Relaxed structures from a DFT study of Cd on Co's site in CoSi (P213)

They can include metastable forms and reference structures, such as a clean host or a free molecule. Learned potentials proposed many of the starting structures, and made any amorphous part.

A periodic cell (CdCo63Si64), relaxed in PBEsol:
128
Lattice="0 8.7707 8.7707 8.7707 0 8.7707 8.7707 8.7707 0" pbc="T T T"
Co 5.025 5.032 0.641
Cd 0.669 0.672 0.67
Co 8.123 7.235 1.526
Co 3.768 2.87 1.553
Co 5.936 3.751 2.837
Co 10.334 8.171 2.806
Co 1.551 3.772 2.868
Si 5.069 5.894 2.882
Co 5.91 8.111 2.853
Si 9.459 10.377 3.072
Si 3.707 3.71 3.708
Co 2.836 5.939 3.75
Co 7.218 5.946 3.738
Si 8.084 8.095 3.685
Co 2.866 1.554 3.77
Co 7.202 10.327 3.756
Co 5.029 0.642 5.027
Co 0.639 5.028 5.031
Co 5.029 5.032 5.03
Co 9.406 5.033 5.024
Co 5.022 9.409 5.032
Si 5.89 2.884 5.071
Si 5.888 7.263 5.079
Si 10.272 7.261 5.074
Co 9.41 9.396 5.062
Si 10.297 11.666 5.11
Co 3.748 2.839 5.938
Co 8.108 2.855 5.912
Si 2.881 5.073 5.892
Si 7.26 5.081 5.889
Co 3.737 7.221 5.944
Co 8.124 7.221 5.932
Co 12.508 7.214 5.933
Si 7.256 9.452 5.899
Si 11.659 9.454 5.906
Co 8.129 11.599 5.934
Co 5.943 3.74 7.219
Co 10.325 3.759 7.203
Co 1.524 8.127 7.233
Co 5.93 8.127 7.219
Co 10.319 8.126 7.219
Co 14.675 8.129 7.196
Co 5.931 12.511 7.212
Co 10.32 12.513 7.228
Si 5.077 5.891 7.262
Si 9.449 5.901 7.258
Si 5.072 10.275 7.26
Si 9.453 10.275 7.273
Si 13.838 10.281 7.258
Si 9.446 14.646 7.264
Co 7.232 1.527 8.125
Si 8.091 3.686 8.085
Co 2.852 5.913 8.109
Co 7.218 5.933 8.125
Co 11.596 5.936 8.13
Si 3.683 8.087 8.093
Si 8.079 8.083 8.081
Si 12.454 8.078 8.079
Co 7.217 10.322 8.125
Co 11.602 10.324 8.129
Si 8.078 12.457 8.076
Si 12.474 12.463 8.08
Co 7.194 14.678 8.127
Co 2.804 10.338 8.17
Co 5.03 5.025 9.408
Co 9.393 5.064 9.412
Si 14.642 7.266 9.447
Co 5.061 9.413 9.395
Co 9.408 9.411 9.41
Co 13.764 9.421 9.398
Si 14.661 11.658 9.441
Co 9.396 13.767 9.419
Si 10.374 3.074 9.46
Si 5.898 7.259 9.451
Si 10.272 7.275 9.455
Si 10.275 11.639 9.458
Si 5.904 11.662 9.453
Si 10.318 15.854 9.491
Co 8.168 2.807 10.336
Si 7.258 5.075 10.274
Si 11.663 5.111 10.299
Co 3.755 7.205 10.325
Co 8.123 7.22 10.32
Co 12.509 7.229 10.322
Si 7.272 9.456 10.273
Si 11.636 9.459 10.276
Si 15.851 9.493 10.32
Co 8.127 11.605 10.322
Co 12.515 11.601 10.318
Si 7.256 13.842 10.28
Si 11.67 13.811 10.28
Si 3.07 9.462 10.376
Co 5.933 8.132 11.598
Co 10.321 8.13 11.604
Si 9.456 10.278 11.638
Co 10.317 12.518 11.6
Co 14.71 12.509 11.594
Si 13.843 14.655 11.647
Si 9.451 5.908 11.66
Si 5.108 10.3 11.665
Si 13.808 10.282 11.672
Si 9.439 14.663 11.657
Co 7.21 5.934 12.51
Si 8.075 8.081 12.455
Si 12.46 8.082 12.475
Co 7.226 10.323 12.511
Co 11.598 10.32 12.516
Si 8.079 12.477 12.461
Si 12.465 12.468 12.467
Si 16.835 12.492 12.479
Co 11.593 14.713 12.507
Si 12.478 16.838 12.49
Si 10.278 7.259 13.84
Co 9.418 9.399 13.766
Si 14.652 11.648 13.845
Si 10.279 11.673 13.809
Co 13.788 13.791 13.79
Si 14.652 16.029 13.829
Si 7.263 9.449 14.644
Co 8.125 7.197 14.676
Si 11.655 9.442 14.662
Co 12.506 11.596 14.711
Si 11.645 13.847 14.654
Si 16.026 13.831 14.654
Si 9.49 10.321 15.852
Si 13.828 14.655 16.028
Si 12.489 12.481 16.837
Si 16.771 16.775 16.773
